Relaxed structures: Rb2ZnGeSe4

In Rb2ZnGeSe4, one Zn atom in 4 was replaced by Li or Al. All runs used one cell of 32 atoms, in which the atoms and the lattice relaxed.

Rb2ZnGeSe4 (I-42m), relaxed in r2SCAN+D3(BJ):
{"group": "I-42m", "cell": {"a": 8.192, "c": 6.579}, "sites": [["Ge", "2b", 0, 0, 0.5], ["Rb", "4c", 0, 0.5, 0], ["Se", "8i", 0.1557, 0.1557, 0.7361], ["Zn", "2a", 0, 0, 0]]}

Li substituting for Zn in Rb2ZnGeSe4 (I-42m), 1 in 4, relaxed in r2SCAN:
{"group": "I-4m2", "cell": {"a": 11.681, "c": 13.398}, "sites": [["Ge", "4e", 0, 0, 0.253], ["Ge", "4f", 0, 0.5, 0.0007], ["Li", "2a", 0, 0, 0], ["Rb", "8g", 0.2465, 0.2465, 0], ["Rb", "8h", 0.249, 0.251, 0.25], ["Se", "8i", 0, 0.1544, 0.3712], ["Se", "8i", 0, 0.1571, 0.8572], ["Se", "8i", 0, 0.3468, 0.1186], ["Se", "8i", 0, 0.3473, 0.618], ["Zn", "2b", 0, 0, 0.5], ["Zn", "2c", 0, 0.5, 0.25], ["Zn", "2d", 0, 0.5, 0.75]]}

Li substituting for Zn in Rb2ZnGeSe4 (I-42m), 1 in 4, relaxed in PBEsol:
{"group": "I-4m2", "cell": {"a": 11.48, "c": 13.299}, "sites": [["Ge", "4e", 0, 0, 0.2524], ["Ge", "4f", 0, 0.5, 0.0006], ["Li", "2a", 0, 0, 0], ["Rb", "8g", 0.2462, 0.2462, 0], ["Rb", "8h", 0.2491, 0.2509, 0.25], ["Se", "8i", 0, 0.1572, 0.3719], ["Se", "8i", 0, 0.1607, 0.858], ["Se", "8i", 0, 0.3439, 0.1197], ["Se", "8i", 0, 0.3443, 0.6192], ["Zn", "2b", 0, 0, 0.5], ["Zn", "2c", 0, 0.5, 0.25], ["Zn", "2d", 0, 0.5, 0.75]]}

Li substituting for Zn in Rb2ZnGeSe4 (I-42m), 1 in 4, relaxed in r2SCAN+D3(BJ):
{"group": "I-4m2", "cell": {"a": 11.539, "c": 13.299}, "sites": [["Ge", "4e", 0, 0, 0.2522], ["Ge", "4f", 0, 0.5, 0.0007], ["Li", "2a", 0, 0, 0], ["Rb", "8g", 0.2466, 0.2466, 0], ["Rb", "8h", 0.2491, 0.2509, 0.25], ["Se", "8i", 0, 0.1562, 0.371], ["Se", "8i", 0, 0.1588, 0.8586], ["Se", "8i", 0, 0.3448, 0.1189], ["Se", "8i", 0, 0.3454, 0.6182], ["Zn", "2b", 0, 0, 0.5], ["Zn", "2c", 0, 0.5, 0.25], ["Zn", "2d", 0, 0.5, 0.75]]}

Li substituting for Zn in Rb2ZnGeSe4 (I-42m), 1 in 4, relaxed in HSE06:
{"group": "I-4m2", "cell": {"a": 11.766, "c": 13.48}, "sites": [["Ge", "4e", 0, 0, 0.2552], ["Ge", "4f", 0, 0.5, 0.0007], ["Li", "2a", 0, 0, 0], ["Rb", "8g", 0.2459, 0.2459, 0], ["Rb", "8h", 0.2487, 0.2512, 0.25], ["Se", "8i", 0, 0.1536, 0.3708], ["Se", "8i", 0, 0.1543, 0.8562], ["Se", "8i", 0, 0.3481, 0.1174], ["Se", "8i", 0, 0.3488, 0.6172], ["Zn", "2b", 0, 0, 0.5], ["Zn", "2c", 0, 0.5, 0.25], ["Zn", "2d", 0, 0.5, 0.75]]}

Al substituting for Zn in Rb2ZnGeSe4 (I-42m), 1 in 4, relaxed in r2SCAN:
{"group": "I-4m2", "cell": {"a": 11.735, "c": 13.257}, "sites": [["Al", "2a", 0, 0, 0], ["Ge", "4e", 0, 0, 0.2504], ["Ge", "4f", 0, 0.5, 0.5004], ["Rb", "8g", 0.2455, 0.2455, 0.5], ["Rb", "8h", 0.2493, 0.2507, 0.25], ["Se", "8i", 0, 0.1547, 0.8786], ["Se", "8i", 0, 0.1563, 0.3698], ["Se", "8i", 0, 0.3458, 0.6189], ["Se", "8i", 0, 0.346, 0.1179], ["Zn", "2b", 0, 0, 0.5], ["Zn", "2c", 0, 0.5, 0.25], ["Zn", "2d", 0, 0.5, 0.75]]}

Al substituting for Zn in Rb2ZnGeSe4 (I-42m), 1 in 4, relaxed in PBEsol:
{"group": "I-4m2", "cell": {"a": 11.536, "c": 13.155}, "sites": [["Al", "2a", 0, 0, 0], ["Ge", "4e", 0, 0, 0.2504], ["Ge", "4f", 0, 0.5, 0.5005], ["Rb", "8g", 0.2454, 0.2454, 0.5], ["Rb", "8h", 0.2491, 0.2509, 0.25], ["Se", "8i", 0, 0.1581, 0.8782], ["Se", "8i", 0, 0.1591, 0.3705], ["Se", "8i", 0, 0.3426, 0.6199], ["Se", "8i", 0, 0.3428, 0.1187], ["Zn", "2b", 0, 0, 0.5], ["Zn", "2c", 0, 0.5, 0.25], ["Zn", "2d", 0, 0.5, 0.75]]}

Al substituting for Zn in Rb2ZnGeSe4 (I-42m), 1 in 4, relaxed in r2SCAN+D3(BJ):
{"group": "I-4m2", "cell": {"a": 11.589, "c": 13.17}, "sites": [["Al", "2a", 0, 0, 0], ["Ge", "4e", 0, 0, 0.2506], ["Ge", "4f", 0, 0.5, 0.5004], ["Rb", "8g", 0.2457, 0.2457, 0.5], ["Rb", "8h", 0.2494, 0.2506, 0.25], ["Se", "8i", 0, 0.1566, 0.8784], ["Se", "8i", 0, 0.1583, 0.37], ["Se", "8i", 0, 0.3438, 0.6192], ["Se", "8i", 0, 0.344, 0.1182], ["Zn", "2b", 0, 0, 0.5], ["Zn", "2c", 0, 0.5, 0.25], ["Zn", "2d", 0, 0.5, 0.75]]}
